Relaxed structures: Pmmn Ag3Sn(001) on P213 RhSi(100)

3 cells of Ag3Sn(001) on 4 of RhSi(100), with [100] along [010]; the film is strained by +3.6% and −1.8% in the plane and −1.2% along its normal. The learned potential PET-MAD placed the film on the substrate, for up to three pairs of terminations. DFT then relaxed up to 6 Å on each side of the interface, with the rest of the substrate held and the rest of the film rigid, and the same atoms of each slab alone.

The strained slab of Pmmn Ag3Sn(001) alone (54 Ag and 18 Sn atoms), relaxed in r2SCAN+rVV10:
72
Lattice="4.6776 0 0 0 18.7103 0 0 0 26.88" pbc="T T F"
Sn 2.74 3.567 6.599
Sn 2.74 9.803 6.598
Sn 2.74 16.04 6.598
Ag 2.74 0.449 6.898
Ag 2.74 6.685 6.9
Ag 2.74 12.924 6.901
Ag 0.401 2.071 7.467
Ag 0.401 5.062 7.468
Ag 0.401 8.308 7.468
Ag 0.401 11.299 7.467
Ag 0.401 14.547 7.469
Ag 0.401 17.538 7.466
Ag 2.74 2.064 9.217
Ag 2.74 5.07 9.218
Ag 2.74 8.302 9.218
Ag 2.74 11.307 9.217
Ag 2.74 14.54 9.219
Ag 2.74 17.545 9.216
Sn 0.401 0.45 9.944
Sn 0.401 6.686 9.943
Sn 0.401 12.923 9.943
Ag 0.401 3.567 10.008
Ag 0.401 9.805 10.008
Ag 0.401 16.043 10.009
Ag 2.739 0.451 11.777
Sn 2.739 3.569 11.773
Ag 2.739 6.688 11.777
Sn 2.739 9.806 11.773
Ag 2.739 12.925 11.777
Sn 2.739 16.042 11.773
Ag 0.401 2.015 12.593
Ag 0.399 5.123 12.591
Ag 0.401 8.252 12.593
Ag 0.399 11.36 12.591
Ag 0.401 14.489 12.593
Ag 0.399 17.597 12.591
Ag 2.739 2.005 14.288
Ag 2.739 5.133 14.287
Ag 2.739 8.242 14.288
Ag 2.739 11.37 14.287
Ag 2.739 14.479 14.288
Ag 2.739 17.607 14.287
Sn 0.4 0.451 15.106
Ag 0.4 3.57 15.102
Sn 0.4 6.688 15.106
Ag 0.4 9.806 15.102
Sn 0.4 12.925 15.106
Ag 0.4 16.043 15.102
Ag 2.737 0.45 16.896
Sn 2.738 3.568 16.875
Ag 2.737 6.687 16.896
Sn 2.738 9.805 16.875
Ag 2.737 12.924 16.896
Sn 2.738 16.042 16.875
Ag 0.402 1.969 17.664
Ag 0.401 5.166 17.663
Ag 0.402 8.206 17.664
Ag 0.401 11.403 17.663
Ag 0.402 14.443 17.664
Ag 0.401 17.64 17.663
Ag 2.742 1.961 19.428
Ag 2.74 5.177 19.425
Ag 2.742 8.197 19.428
Ag 2.74 11.413 19.425
Ag 2.742 14.434 19.428
Ag 2.74 17.65 19.425
Ag 0.402 3.568 20.012
Ag 0.402 9.805 20.012
Ag 0.402 16.042 20.012
Sn 0.399 0.454 20.278
Sn 0.399 6.691 20.278
Sn 0.399 12.927 20.278
